Relaxed point defects in CuBSSe (Pna21)

Each is one defect in a periodic cell, named by the atoms that it adds and removes. Nearby atoms may have rearranged, and its site needn't be the most stable one. Unless it was free, the lattice is the bulk crystal's, which may come from another functional.

One S vacancy (B16Cu16S15Se16, charge +2), loosely relaxed in r2SCAN:
63
Lattice="-6.0238 -7.1608 5.7582 6.0238 -7.1608 5.7582 -6.0238 7.1608 5.7582" pbc="T T T"
Se 0.69 -2.494 2.181
Se -2.26 -1.005 2.214
B -0.48 -1.219 3.107
S -3.33 -2.863 4.736
S -0.365 -0.805 4.89
Se -3.651 -6.171 5.137
Se 2.35 -6.171 5.085
Se -0.666 -4.603 5.059
Se -3.712 1.026 5.076
B -2.662 -4.387 5.649
Cu -5.333 -2.452 5.594
Cu -2.489 -0.978 5.613
Cu -5.451 4.622 5.566
B 0.343 -6.332 5.675
B 3.293 -4.437 5.676
Cu 0.622 -2.65 5.656
B -5.706 0.87 5.669
B -2.685 2.723 5.697
S 0.317 -6.452 7.646
S -2.758 -4.277 7.617
S -5.713 0.748 7.648
S 3.313 -4.335 7.65
S -2.683 2.845 7.686
Se -2.336 -8.221 7.944
Se -5.328 -2.498 7.929
Se -2.36 -1.019 7.942
Se 0.666 -9.727 7.951
Se 0.655 -2.625 7.978
B 2.649 -9.913 8.54
Cu 2.385 -6.192 8.492
Cu -0.711 -4.637 8.486
B -0.366 -0.896 8.487
Cu -3.637 0.992 8.494
Cu -6.66 2.592 8.464
B -3.337 -9.936 8.602
B -0.33 -8.005 8.551
Cu -3.219 -6.163 8.577
Cu -6.74 -4.209 8.576
B -3.352 -2.72 8.565
B -6.371 -0.802 8.554
S -0.302 -0.639 10.416
S -0.347 -7.842 10.519
S -9.373 -2.884 10.545
S -3.336 -2.847 10.535
S -6.333 -0.716 10.52
S -3.339 -10.025 10.556
B 0.41 -13.287 10.762
Se -3.712 -6.155 10.827
Se -6.713 -4.63 10.838
Se -0.706 -4.576 10.833
Se -0.643 -11.654 10.95
Cu -2.404 -8.152 11.375
B -5.694 -6.329 11.439
B -2.705 -4.417 11.431
Cu -5.423 -2.595 11.355
Cu -8.344 -1.105 11.374
Cu -2.313 -1.002 11.359
S -5.71 -6.478 13.384
S -2.711 -4.293 13.41
Se -2.352 -8.189 13.722
B -3.362 -9.926 14.327
Cu -3.627 -6.182 14.256
Cu -6.595 -4.632 14.325

One S vacancy (B16Cu16S15Se16, charge -2), loosely relaxed in r2SCAN:
63
Lattice="-6.0238 -7.1608 5.7582 6.0238 -7.1608 5.7582 -6.0238 7.1608 5.7582" pbc="T T T"
Se 0.75 -2.387 2.241
Se -2.34 -1.036 2.283
B -0.524 -0.533 3.184
S -3.304 -2.85 4.785
Se -3.553 -6.096 5.006
S -0.359 -0.754 5.025
Se 2.424 -6.147 5.112
Se -0.602 -4.557 5.074
Se -3.684 1.056 5.076
B -5.525 -6.252 5.61
Cu 0.706 -2.619 5.634
Cu -5.372 4.633 5.636
B 0.401 -6.292 5.672
B -2.621 -4.394 5.698
B 3.454 -4.398 5.668
Cu -5.368 -2.543 5.663
Cu -2.497 -0.953 5.676
B -5.675 0.87 5.679
B -2.634 2.767 5.697
Cu -5.591 -6.886 7.453
S 0.337 -6.416 7.654
S -2.752 -4.32 7.651
S 3.415 -4.298 7.651
S -5.679 0.767 7.66
S -2.668 2.874 7.656
Se 0.677 -9.711 7.938
Se -2.328 -8.109 7.999
Se -5.34 -2.575 8.014
Se 0.732 -2.58 7.972
Se -2.307 -1.002 7.997
B -3.293 -9.862 8.535
B -0.336 -7.986 8.542
Cu 2.422 -6.159 8.472
Cu -0.671 -4.569 8.476
B -3.324 -2.731 8.532
B -6.294 -0.819 8.545
Cu -3.592 1.009 8.517
Cu -6.561 2.707 8.457
B 2.665 -9.922 8.571
Cu -7.02 -5.543 8.648
B -0.281 -0.831 8.556
S -3.267 -10.012 10.531
S -0.29 -7.859 10.541
S -9.299 -2.838 10.549
S -3.273 -2.831 10.542
S -6.291 -0.681 10.528
S -0.201 -0.637 10.467
Se -3.719 -6.095 10.7
Se -0.585 -11.705 10.814
Se -6.679 -4.623 10.826
Se -0.66 -4.572 10.838
Cu -2.429 -8.052 11.32
Cu -5.377 -2.588 11.324
B -2.687 -4.429 11.41
Cu -8.371 -0.959 11.403
Cu -2.218 -1.025 11.416
B -5.629 -6.316 11.525
S -2.655 -4.283 13.395
S -5.629 -6.41 13.457
Se -2.282 -8.183 13.69
Cu -3.502 -6.172 14.197
Cu -6.628 -4.543 14.246
B -3.279 -9.911 14.326

One Se vacancy (B16Cu16S16Se15, charge +2), loosely relaxed in r2SCAN:
63
Lattice="-6.0238 -7.1608 5.7582 6.0238 -7.1608 5.7582 -6.0238 7.1608 5.7582" pbc="T T T"
Se 0.684 -2.611 2.209
B -0.319 -0.881 2.817
S -3.324 -2.845 4.75
S -0.307 -0.712 4.792
Se -3.682 -6.152 5.06
Se 2.316 -6.148 5.111
Se -0.668 -4.542 5.098
Se -3.673 1.009 5.106
B -2.672 -4.419 5.616
Cu 0.643 -2.544 5.642
Cu -2.388 -1 5.617
B -5.681 0.835 5.65
Cu -5.411 4.578 5.622
B -5.674 -6.348 5.692
B 0.318 -6.258 5.715
B 3.315 -4.417 5.689
B -2.652 2.746 5.697
S -2.941 -4.342 7.582
S -5.618 0.646 7.644
S -5.675 -6.501 7.665
S 0.255 -6.345 7.689
S 3.26 -4.258 7.655
S -2.648 2.839 7.673
Se 0.709 -9.66 7.85
Se -2.338 -8.205 7.967
Se 3.704 -8.168 7.959
Se 0.665 -2.519 7.987
Se -2.28 -1.093 7.966
B 2.701 -9.882 8.522
B -0.341 -7.959 8.538
Cu -3.615 -6.244 8.517
Cu 2.393 -6.168 8.497
Cu -0.872 -4.427 8.486
Cu -3.581 0.982 8.531
Cu -6.582 2.501 8.507
B -3.341 -9.941 8.569
Cu -7.005 -5.029 8.57
B -0.301 -0.77 8.564
B -2.609 -2.933 8.698
B -6.737 -0.334 8.705
S -3.331 -10.034 10.535
S -0.327 -7.876 10.517
S -3.234 -2.884 10.485
S -0.308 -0.712 10.536
S -6.414 -0.627 10.516
S -9.361 -2.862 10.564
Se -6.68 -4.578 10.807
Se -0.66 -4.605 10.849
Se -0.686 -11.784 10.911
Se -3.678 -6.133 10.853
Cu 0.544 -9.856 10.957
Cu -5.391 -2.533 11.174
Cu -2.409 -8.146 11.31
B -5.669 -6.306 11.441
Cu -8.452 -0.997 11.402
Cu -2.392 -0.989 11.371
B -2.654 -4.429 11.468
S -5.698 -6.383 13.423
S -2.656 -4.298 13.418
Se -2.355 -8.194 13.66
Cu -3.618 -6.162 14.231
Cu -6.568 -4.469 14.298
B -3.395 -9.902 14.379

One Se vacancy (B16Cu16S16Se15, charge -2), loosely relaxed in r2SCAN:
63
Lattice="-6.0238 -7.1608 5.7582 6.0238 -7.1608 5.7582 -6.0238 7.1608 5.7582" pbc="T T T"
Se 0.673 -2.547 2.158
B -0.339 -0.806 2.763
S -0.333 -0.695 4.734
S -3.379 -2.878 4.765
Se -3.7 -6.151 5.042
Se 2.33 -6.146 5.04
Se -0.671 -4.598 5.019
Se -3.663 1.011 5.038
B -5.709 -6.289 5.634
B 0.305 -6.332 5.643
B -2.672 -4.422 5.631
B 3.38 -4.436 5.626
Cu 0.606 -2.576 5.553
Cu -2.4 -1.039 5.595
B -5.688 0.805 5.636
B -2.669 2.751 5.62
Cu -5.428 4.59 5.557
S 0.357 -6.468 7.623
S -5.71 -6.403 7.624
S -2.59 -4.381 7.588
S 3.355 -4.253 7.609
S -5.757 0.653 7.591
S -2.721 2.839 7.61
Se 0.69 -9.725 7.912
Se -2.327 -8.192 7.937
Se 3.692 -8.185 7.92
Se 0.643 -2.567 7.914
Se -2.349 -1.106 7.944
Cu -5.228 -2.311 8.162
Cu -3.62 -6.173 8.446
Cu 2.433 -6.133 8.439
Cu -6.585 -4.437 8.42
B -3.363 -2.883 8.448
B -6.579 -0.919 8.44
Cu -3.668 0.931 8.432
Cu -6.605 2.571 8.421
B -3.345 -9.918 8.516
Cu -0.548 -4.601 8.454
B -0.357 -0.825 8.5
B 2.684 -9.925 8.576
B -0.312 -8.003 8.567
S -3.329 -10.037 10.49
S -0.246 -7.932 10.519
S -9.365 -2.855 10.484
S -3.298 -2.928 10.471
S -6.367 -0.696 10.463
S -0.338 -0.692 10.49
Se -3.669 -6.165 10.807
Se -6.675 -4.558 10.774
Se -0.662 -4.616 10.804
Se -0.629 -11.679 10.874
Cu -2.337 -8.191 11.327
Cu -5.344 -2.518 11.281
Cu -8.417 -1 11.345
Cu -2.419 -1.029 11.316
B -5.682 -6.299 11.387
B -2.651 -4.422 11.425
S -5.794 -6.402 13.355
S -2.685 -4.318 13.397
Se -2.519 -8.097 13.681
B -3.391 -9.876 14.246
Cu -3.75 -6.107 14.221
Cu -6.657 -4.524 14.272

One Cu vacancy (B16Cu15S16Se16, charge -1), loosely relaxed in r2SCAN:
63
Lattice="-6.0238 -7.1608 5.7582 6.0238 -7.1608 5.7582 -6.0238 7.1608 5.7582" pbc="T T T"
Se 0.682 -2.556 2.2
B -0.346 -0.834 2.8
S -3.35 -2.864 4.77
S -0.323 -0.722 4.775
Se -3.673 -6.159 5.081
Se 2.341 -6.132 5.082
Se -0.681 -4.586 5.076
Se -3.688 1.013 5.075
Cu -5.413 -2.581 5.629
Cu 0.615 -2.587 5.612
Cu -2.402 -1 5.61
Cu -5.408 4.571 5.608
B -5.682 -6.32 5.673
B 0.323 -6.332 5.656
B -2.682 -4.411 5.677
B 3.361 -4.415 5.672
B -5.69 0.833 5.679
B -2.648 2.723 5.667
S 0.311 -6.432 7.645
S -5.714 -6.439 7.654
S -2.698 -4.3 7.658
S 3.341 -4.296 7.654
S -5.707 0.725 7.661
S -2.693 2.858 7.658
Se 0.693 -9.684 7.831
Se -2.331 -8.18 7.949
Se 3.684 -8.178 7.956
Se -5.355 -2.564 7.98
Se 0.679 -2.559 7.965
Se -2.34 -1.028 7.963
B 2.626 -9.899 8.538
B -0.31 -8.02 8.534
Cu -3.629 -6.174 8.488
Cu 2.395 -6.164 8.48
Cu -6.639 -4.582 8.533
Cu -0.616 -4.572 8.488
Cu -3.625 0.992 8.49
Cu -6.647 2.597 8.483
B -3.339 -9.906 8.555
B -3.352 -2.758 8.6
B -6.352 -0.822 8.6
B -0.341 -0.829 8.56
S -3.325 -10.017 10.537
S -0.312 -7.884 10.524
S -9.348 -2.87 10.537
S -3.381 -2.865 10.541
S -6.269 -0.748 10.543
S -0.324 -0.717 10.539
Se -0.662 -11.751 10.812
Se -3.7 -6.148 10.837
Se -0.684 -4.602 10.837
Se -6.675 -4.556 10.879
Cu -8.348 -1.019 11.347
Cu -2.391 -8.146 11.372
B -5.719 -6.305 11.423
B -2.701 -4.395 11.417
Cu -2.406 -1.021 11.358
S -5.714 -6.441 13.413
S -2.701 -4.289 13.403
Se -2.332 -8.177 13.729
Cu -3.628 -6.163 14.241
Cu -6.589 -4.503 14.201
B -3.34 -9.905 14.32

One B vacancy (B15Cu16S16Se16, charge -3), loosely relaxed in r2SCAN:
63
Lattice="-6.0238 -7.1608 5.7582 6.0238 -7.1608 5.7582 -6.0238 7.1608 5.7582" pbc="T T T"
Se 0.69 -2.617 2.167
B -0.377 -0.95 2.827
S -0.279 -0.75 4.642
S -3.325 -2.854 4.776
Se -3.69 -6.135 5.084
Se 2.325 -6.109 5.051
Se -0.675 -4.594 5.08
Se -3.658 1.049 5.088
Cu -5.404 -2.593 5.607
Cu 0.61 -2.535 5.604
Cu -2.278 -1.006 5.596
B -5.649 0.851 5.636
B -2.629 2.86 5.62
Cu -5.414 4.567 5.611
B -5.693 -6.339 5.736
B 0.329 -6.322 5.655
B -2.683 -4.411 5.678
B 3.352 -4.386 5.687
S 0.326 -6.463 7.634
S -5.694 0.701 7.633
S -2.679 2.902 7.644
S -5.711 -6.489 7.669
S -2.696 -4.297 7.653
S 3.334 -4.289 7.657
Se 3.649 -8.203 7.936
Se 0.656 -9.761 7.952
Se -2.342 -8.168 7.958
Se -5.36 -2.591 7.957
Se 0.671 -2.554 7.967
Se -2.33 -1.031 7.966
Cu -3.596 1.004 8.442
B 2.668 -9.918 8.542
B -0.332 -8.021 8.543
Cu 2.402 -6.168 8.496
Cu -0.591 -4.578 8.461
B -6.367 -0.85 8.531
Cu -6.637 2.562 8.483
B -3.352 -9.91 8.563
Cu -3.627 -6.13 8.56
Cu -6.672 -4.629 8.564
B -3.358 -2.734 8.554
B -0.313 -0.789 8.689
S -3.319 -9.994 10.548
S -0.293 -7.88 10.512
S -3.324 -2.868 10.517
S -9.406 -2.783 10.509
S -6.323 -0.723 10.516
S -0.365 -0.737 10.627
Se -0.605 -4.572 10.819
Se -0.679 -11.765 10.851
Se -3.66 -6.075 10.887
Se -6.761 -4.6 10.891
Cu -2.414 -8.051 11.321
Cu -5.469 -2.652 11.326
B -2.613 -4.466 11.36
Cu -8.402 -0.965 11.363
Cu -2.481 -0.978 11.362
S -2.679 -4.298 13.402
S -5.739 -6.533 13.498
Se -2.338 -8.161 13.695
Cu -3.689 -6.133 14.233
Cu -6.645 -4.657 14.249
B -3.364 -9.887 14.306

One interstitial S atom (B16Cu16S17Se16, charge -2), relaxed in r2SCAN:
65
Lattice="-6.0238 -7.1608 5.7582 6.0238 -7.1608 5.7582 -6.0238 7.1608 5.7582" pbc="T T T"
Se 0.692 -2.525 2.181
B -0.373 -0.84 2.794
S -3.281 -3.048 4.754
S -0.386 -0.669 4.771
Se 2.143 -6.076 5.104
Se -3.676 0.987 5.114
Se -0.173 -3.839 5.21
S -1.568 -6.097 5.345
Cu -5.391 -2.73 5.465
B 3.277 -4.421 5.645
Cu -2.467 -1.098 5.574
Cu -5.457 4.621 5.581
B -2.091 -4.284 5.709
Cu 1.132 -1.984 5.745
B -5.67 0.787 5.723
B -2.71 2.732 5.686
B 0.199 -5.752 5.875
S -5.812 -6.482 7.629
S -2.57 -4.317 7.642
S 3.274 -4.265 7.648
S -5.747 0.616 7.656
S -2.724 2.854 7.654
S 0.4 -6.309 7.788
Se -5.311 -2.75 7.79
Se -2.316 -8.165 7.898
Se -2.433 -1.051 7.931
Se 0.682 -9.7 7.999
Se 3.657 -8.246 7.969
Se 0.689 -2.443 8.028
Se -8.354 -1.04 7.989
Cu -3.678 -6.158 8.344
B -3.325 -9.874 8.536
Cu 2.496 -6.178 8.517
Cu -6.708 -4.62 8.468
B -3.348 -2.832 8.538
B -6.33 -1.099 8.49
Cu -3.714 1.023 8.514
B 2.708 -9.989 8.576
B -0.346 -7.91 8.563
Cu -0.54 -4.448 8.602
B -0.473 -0.812 8.591
Cu -6.569 2.576 8.606
S -6.017 -1.062 10.284
S -3.113 -9.961 10.459
S -0.312 -7.911 10.543
S -3.354 -2.97 10.526
S -0.701 -0.85 10.543
S -9.381 -2.861 10.573
Se -0.811 -11.879 10.846
Se -3.732 -6.142 10.779
Se -6.753 -4.62 10.813
Se -10.166 0.719 10.79
Se -0.655 -4.642 10.922
B 0.052 -13.663 11.384
Cu -2.443 -8.053 11.417
B -5.776 -6.311 11.426
B -2.662 -4.476 11.442
Cu -5.412 -2.809 11.439
Cu -7.976 -1.293 11.352
Cu -2.758 -0.97 11.399
S -5.812 -6.422 13.398
S -2.679 -4.389 13.444
Cu -3.768 -6.177 14.278
Cu -6.662 -4.535 14.257
B -3.352 -9.878 14.359

One interstitial Se atom (B16Cu16S16Se17, charge -2), loosely relaxed in r2SCAN:
65
Lattice="-6.0238 -7.1608 5.7582 6.0238 -7.1608 5.7582 -6.0238 7.1608 5.7582" pbc="T T T"
Se 0.67 -2.551 2.206
B -0.379 -0.849 2.794
S -3.278 -2.995 4.752
S -0.392 -0.667 4.771
Se 2.17 -6.061 5.112
Se -3.679 0.998 5.111
Se -1.545 -6.182 5.187
Se -0.171 -3.824 5.261
Cu -5.407 -2.735 5.431
Cu -2.466 -1.063 5.585
Cu -5.431 4.641 5.612
B 3.272 -4.396 5.655
B -2.109 -4.227 5.706
B -5.67 0.787 5.71
B -2.719 2.735 5.698
Cu 1.128 -1.961 5.763
B 0.275 -5.731 5.9
S -5.815 -6.49 7.633
S -2.57 -4.324 7.627
S -5.738 0.587 7.631
S 3.264 -4.254 7.658
S -2.733 2.856 7.664
S 0.396 -6.295 7.798
Se -5.312 -2.787 7.759
Se -2.316 -8.175 7.88
Se -2.439 -1.053 7.943
Se 0.679 -9.697 8.002
Se 3.653 -8.238 7.963
Se 0.689 -2.437 8.044
Se -8.357 -1.034 8.002
Cu -3.676 -6.169 8.332
B -3.343 -9.872 8.545
Cu 2.498 -6.172 8.522
Cu -6.723 -4.633 8.477
B -3.355 -2.844 8.53
B -6.314 -1.132 8.45
Cu -3.728 1.033 8.516
B 2.708 -9.976 8.572
B -0.352 -7.907 8.558
Cu -0.554 -4.439 8.612
B -0.475 -0.81 8.598
Cu -6.623 2.473 8.661
S -5.911 -1.087 10.223
S -3.13 -9.945 10.469
S -0.318 -7.906 10.532
S -3.358 -2.978 10.525
S -0.689 -0.854 10.55
S -9.369 -2.848 10.584
Se -3.731 -6.142 10.777
Se -6.76 -4.627 10.816
Se -10.222 0.835 10.785
Se -0.842 -11.866 10.854
Se -0.646 -4.63 10.928
B 0.02 -13.654 11.395
Cu -2.442 -8.044 11.425
B -5.779 -6.316 11.425
B -2.654 -4.477 11.44
Cu -7.822 -1.443 11.371
Cu -2.744 -0.979 11.392
Cu -5.43 -2.826 11.452
S -5.831 -6.419 13.396
S -2.688 -4.382 13.439
Cu -3.801 -6.157 14.274
Cu -6.669 -4.528 14.265
B -3.354 -9.867 14.369

One interstitial Cu atom (B16Cu17S16Se16, charge +1), relaxed in r2SCAN:
65
Lattice="-6.0238 -7.1608 5.7582 6.0238 -7.1608 5.7582 -6.0238 7.1608 5.7582" pbc="T T T"
Se 0.663 -2.576 2.202
B -0.335 -0.839 2.802
S -3.339 -2.814 4.746
S -0.32 -0.714 4.772
Se -3.716 -6.109 5.043
Se -0.64 -4.55 5.04
Se 2.359 -6.144 5.069
Se -3.693 1.012 5.084
B 0.376 -6.334 5.634
B -2.704 -4.343 5.646
Cu -5.408 -2.604 5.613
Cu 0.639 -2.542 5.634
Cu -2.391 -0.979 5.612
Cu -5.421 4.564 5.612
B -5.715 -6.332 5.686
B 3.352 -4.421 5.681
B -5.688 0.832 5.676
B -2.683 2.728 5.681
Cu -1.778 -6.188 6.717
S 3.334 -4.3 7.65
S -2.752 -4.214 7.635
S -5.708 0.709 7.644
S 0.368 -6.484 7.678
S -5.7 -6.448 7.653
S -2.694 2.839 7.659
Se 3.695 -8.181 7.945
Se 0.684 -9.749 7.962
Se -2.318 -8.246 8.011
Se -5.366 -2.554 7.961
Se 0.659 -2.577 7.97
Se -2.343 -0.998 7.961
B 2.679 -9.901 8.536
Cu 2.469 -6.174 8.507
Cu -3.615 -6.137 8.485
Cu -6.641 -4.584 8.488
Cu -0.667 -4.61 8.466
B -6.379 -0.842 8.528
Cu -3.634 0.986 8.483
Cu -6.64 2.576 8.452
B -3.392 -9.973 8.577
B -0.294 -8.05 8.604
B -3.388 -2.672 8.595
B -0.343 -0.838 8.559
S -3.337 -10.034 10.538
S -9.375 -2.885 10.532
S -3.344 -2.843 10.548
S -6.324 -0.725 10.502
S -0.317 -0.727 10.534
S -0.316 -7.897 10.556
Se -0.676 -11.764 10.838
Se -3.69 -6.138 10.833
Se -6.709 -4.602 10.837
Se -0.683 -4.606 10.823
Cu -2.408 -8.156 11.364
B -5.692 -6.321 11.433
B -2.678 -4.413 11.425
Cu -5.428 -2.596 11.372
Cu -8.379 -1.097 11.37
Cu -2.39 -0.987 11.365
S -5.705 -6.451 13.409
S -2.69 -4.299 13.398
Se -2.358 -8.185 13.715
Cu -3.617 -6.172 14.206
Cu -6.641 -4.596 14.249
B -3.363 -9.916 14.311

One interstitial B atom (B17Cu16S16Se16, charge +3), loosely relaxed in r2SCAN:
65
Lattice="-6.0238 -7.1608 5.7582 6.0238 -7.1608 5.7582 -6.0238 7.1608 5.7582" pbc="T T T"
Se 0.599 -2.607 2.154
B -0.329 -0.83 2.85
B 2.271 -3.29 2.951
S -3.349 -2.82 4.75
S -0.327 -0.707 4.794
Se -0.647 -4.508 4.997
Se 2.366 -6.197 5.136
Se -3.626 -6.089 5.103
Se -3.709 1.029 5.076
B 0.368 -6.254 5.533
B -2.627 -4.321 5.64
Cu -5.416 -2.562 5.597
Cu 0.612 -2.539 5.645
Cu -2.405 -0.973 5.615
Cu -5.406 4.575 5.557
B -5.689 -6.325 5.721
B 3.361 -4.466 5.713
B -5.7 0.863 5.668
B -2.706 2.732 5.67
B -2.006 -6.72 7.008
S -0.177 -6.351 7.441
S -2.642 -4.194 7.636
S -5.696 0.721 7.627
S -5.636 -6.46 7.689
S 3.319 -4.295 7.662
S -2.678 2.807 7.673
Se 0.71 -9.652 7.922
Se 3.727 -8.194 7.925
Se -5.358 -2.575 7.941
Se 0.705 -2.492 7.96
Se -2.334 -0.992 7.962
Se -2.305 -8.321 8.076
Cu -3.409 -6.138 8.413
Cu -6.707 2.55 8.43
B 2.695 -9.885 8.545
Cu -6.649 -4.604 8.504
Cu -0.539 -4.398 8.52
B -6.36 -0.848 8.486
Cu -3.627 0.983 8.532
B -0.267 -7.979 8.592
Cu 2.779 -6.178 8.589
B -3.383 -2.683 8.584
B -0.324 -0.785 8.566
S -6.315 -0.689 10.442
S -3.402 -10.138 10.531
S -0.318 -7.855 10.528
S -9.341 -2.837 10.535
S -3.349 -2.847 10.534
S -0.283 -0.694 10.538
Se -3.699 -6.13 10.806
Se -0.683 -4.583 10.832
Se -0.656 -11.752 10.861
Se -6.721 -4.58 10.862
Cu -2.445 -8.188 11.275
Cu -5.431 -2.553 11.335
Cu -2.331 -1.048 11.349
B -5.698 -6.299 11.438
B -2.686 -4.408 11.412
Cu -8.363 -0.968 11.357
S -5.7 -6.394 13.422
S -2.739 -4.295 13.388
Se -2.327 -8.187 13.656
Cu -3.581 -6.215 14.224
B -3.335 -9.874 14.304
Cu -6.601 -4.515 14.273

S in place of one Cu atom (B16Cu15S17Se16, charge +1), loosely relaxed in r2SCAN:
64
Lattice="-6.0238 -7.1608 5.7582 6.0238 -7.1608 5.7582 -6.0238 7.1608 5.7582" pbc="T T T"
Se 0.669 -2.558 2.175
B -0.324 -0.841 2.784
S -3.316 -2.835 4.751
S -0.303 -0.756 4.768
Se -3.678 -6.107 5.059
Se 2.355 -6.122 5.073
Se -0.658 -4.519 5.055
Se -3.711 1.003 5.052
B 0.353 -6.237 5.628
Cu -5.402 -2.567 5.6
Cu 0.653 -2.586 5.623
Cu -2.389 -0.978 5.603
Cu -5.376 4.571 5.585
B -5.665 -6.311 5.675
B -2.656 -4.391 5.66
B 3.358 -4.402 5.676
B -5.699 0.836 5.658
B -2.787 2.727 5.69
S 0.33 -6.457 7.617
S -2.662 -4.292 7.619
S -5.697 0.74 7.618
S -2.736 2.867 7.638
S -5.708 -6.435 7.654
S 3.358 -4.294 7.655
Se -2.383 -8.151 7.93
Se 3.686 -8.169 7.945
Se -2.305 -0.991 7.939
Se 0.69 -2.579 7.967
Se -5.324 -2.541 7.994
Se 0.605 -9.809 8.156
B -3.369 -9.888 8.548
B 2.762 -9.921 8.535
B -0.432 -7.938 8.537
Cu 2.392 -6.15 8.462
Cu -3.642 -6.118 8.465
Cu -0.592 -4.599 8.459
Cu -6.578 -4.527 8.517
B -3.267 -2.733 8.548
B -6.355 -0.788 8.542
Cu -3.624 0.99 8.486
Cu -6.643 2.596 8.461
B -0.313 -0.853 8.563
S -3.1 -2.814 10.443
S -3.311 -10.005 10.521
S -0.339 -7.877 10.507
S -9.315 -2.852 10.523
S -0.285 -0.709 10.536
S -6.412 -0.523 10.462
Se -3.667 -6.122 10.808
Se -6.786 -4.808 10.839
Se -0.64 -4.613 10.808
Se -0.67 -11.755 10.854
Cu -8.441 -0.95 11.338
Cu -2.406 -8.136 11.362
B -2.635 -4.374 11.374
Cu -2.375 -0.935 11.365
B -5.612 -6.427 11.465
S -5.866 -2.897 11.746
S -5.647 -6.479 13.417
S -2.687 -4.292 13.361
Se -2.329 -8.178 13.698
Cu -3.572 -6.166 14.23
B -3.336 -9.904 14.304
Cu -6.776 -4.767 14.281

S in place of one B atom (B15Cu16S17Se16, charge +1), loosely relaxed in r2SCAN:
64
Lattice="-6.0238 -7.1608 5.7582 6.0238 -7.1608 5.7582 -6.0238 7.1608 5.7582" pbc="T T T"
B -0.396 -1.009 2.571
S -0.378 -1.031 4.424
S -3.329 -2.848 4.775
Se 2.313 -6.103 5.051
Se -0.682 -4.609 5.084
Se -3.669 1.032 5.069
Se -3.669 -6.126 5.152
Cu -5.427 4.523 5.519
Cu -5.388 -2.561 5.607
Cu 0.634 -2.61 5.598
Cu -2.287 -0.955 5.604
B -5.69 -6.318 5.709
B 0.329 -6.322 5.677
B -2.669 -4.391 5.7
B 3.329 -4.401 5.687
B -5.669 0.83 5.674
B -2.717 2.799 5.658
S -5.723 -6.508 7.634
S 0.317 -6.432 7.65
S -5.69 0.703 7.643
S -2.672 2.871 7.638
S -2.67 -4.293 7.672
S 3.303 -4.295 7.655
Se -5.332 4.462 7.831
Se 3.614 -8.205 7.856
Se 0.653 -9.713 7.956
Se -2.354 -8.176 7.964
Se -5.313 -2.565 7.957
Se 0.687 -2.471 7.951
Se -2.297 -0.985 7.976
Cu -6.644 -4.588 8.447
B -3.359 -9.914 8.538
B 2.657 -9.902 8.538
Cu -3.653 -6.168 8.507
Cu 2.402 -6.172 8.485
Cu -0.557 -4.51 8.451
Cu -3.619 1.012 8.464
Cu -6.663 2.528 8.502
B -0.343 -7.979 8.553
B -3.318 -2.738 8.559
B -6.333 -0.852 8.55
B -0.324 -0.768 8.713
S -3.313 -10.004 10.522
S -0.304 -7.879 10.527
S -3.33 -2.87 10.522
S -9.372 -2.811 10.508
S -6.34 -0.716 10.525
S -0.362 -0.735 10.626
Se -3.562 -6.122 10.822
Se -0.649 -4.614 10.8
Se -6.794 -4.451 10.764
Se -0.684 -11.74 10.915
Cu -2.387 -8.106 11.344
Cu -2.504 -0.953 11.295
B -2.629 -4.398 11.431
Cu -5.409 -2.569 11.364
Cu -8.412 -0.98 11.375
S -6.041 -6.55 11.714
S -2.69 -4.292 13.404
Se -2.299 -8.194 13.703
S -5.594 -6.311 13.882
B -3.351 -9.887 14.301
Cu -3.43 -6.192 14.343
Cu -6.674 -4.456 14.352

Se in place of one Cu atom (B16Cu15S16Se17, charge +1), loosely relaxed in r2SCAN:
64
Lattice="-6.0238 -7.1608 5.7582 6.0238 -7.1608 5.7582 -6.0238 7.1608 5.7582" pbc="T T T"
Se 0.678 -2.569 2.173
B -0.313 -0.849 2.778
S -3.305 -2.836 4.775
S -0.292 -0.789 4.764
Se -3.683 -6.096 5.055
Se 2.349 -6.124 5.07
Se -0.647 -4.51 5.061
Se -3.729 0.986 5.058
B 0.357 -6.228 5.646
Cu -5.405 -2.577 5.606
Cu 0.675 -2.595 5.627
Cu -2.381 -0.973 5.606
Cu -5.374 4.566 5.582
B -5.665 -6.315 5.668
B -2.646 -4.393 5.672
B 3.363 -4.408 5.671
B -5.708 0.827 5.667
B -2.789 2.7 5.681
S 0.33 -6.451 7.631
S -5.693 -6.445 7.644
S -2.663 -4.288 7.626
S 3.348 -4.295 7.645
S -5.701 0.734 7.623
S -2.719 2.859 7.63
Se -2.38 -8.151 7.946
Se -2.305 -0.992 7.941
Se 3.697 -8.163 7.957
Se 0.686 -2.583 7.968
Se -5.325 -2.548 8.016
Se 0.638 -9.775 8.188
B -3.361 -9.896 8.542
Cu 2.395 -6.152 8.468
Cu -3.635 -6.119 8.469
Cu -0.595 -4.595 8.473
Cu -6.592 -4.548 8.471
B -6.361 -0.796 8.529
Cu -3.625 0.99 8.481
Cu -6.644 2.594 8.471
B 2.768 -9.908 8.557
B -0.419 -7.94 8.559
B -3.257 -2.732 8.564
B -0.312 -0.85 8.559
S -3.037 -2.803 10.447
S -3.302 -10.016 10.514
S -0.356 -7.881 10.53
S -9.316 -2.869 10.519
S -0.279 -0.713 10.531
S -6.46 -0.479 10.456
Se -0.668 -11.762 10.841
Se -3.68 -6.109 10.809
Se -6.816 -4.867 10.788
Se -0.641 -4.623 10.821
Cu -2.436 -8.127 11.359
B -2.633 -4.374 11.386
Cu -8.489 -0.951 11.353
Cu -2.362 -0.913 11.383
B -5.627 -6.445 11.454
Se -5.917 -2.787 11.639
S -5.65 -6.48 13.406
S -2.687 -4.283 13.373
Se -2.337 -8.179 13.699
Cu -3.581 -6.157 14.225
B -3.342 -9.909 14.304
Cu -6.739 -4.738 14.257
